Relaxed crystal structures

BiAlO3 (Pnma), relaxed in HSE06:
{"group": "Pnma", "cell": {"a": 5.382, "b": 7.526, "c": 5.311}, "sites": [["Bi", "4c", 0.0441, 0.25, 0.4943], ["Al", "4a", 0, 0, 0], ["O", "4c", 0.4835, 0.25, 0.5635], ["O", "8d", 0.218, 0.5328, 0.7177]]}

SmAlO3 (Pnma), relaxed in HSE06:
{"group": "Pnma", "cell": {"a": 5.299, "b": 7.46, "c": 5.271}, "sites": [["Sm", "4c", 0.0337, 0.25, 0.492], ["Al", "4a", 0, 0, 0], ["O", "4c", 0.4879, 0.25, 0.5692], ["O", "8d", 0.2199, 0.537, 0.7207]]}

LaFeO3 (Pnma), relaxed in r2SCAN:
{"group": "Pnma", "cell": {"a": 5.577, "b": 7.851, "c": 5.546}, "sites": [["La", "4c", 0.0329, 0.25, 0.4931], ["Fe", "4a", 0, 0, 0], ["O", "4c", 0.4845, 0.25, 0.5755], ["O", "8d", 0.2154, 0.5402, 0.7163]]}

CeGaO3 (Pnma), relaxed in r2SCAN:
{"group": "Pnma", "cell": {"a": 5.516, "b": 7.768, "c": 5.457}, "sites": [["Ce", "4c", 0.03, 0.25, 0.4934], ["Ga", "4a", 0, 0, 0], ["O", "4c", 0.486, 0.25, 0.5739], ["O", "8d", 0.2147, 0.5391, 0.7144]]}
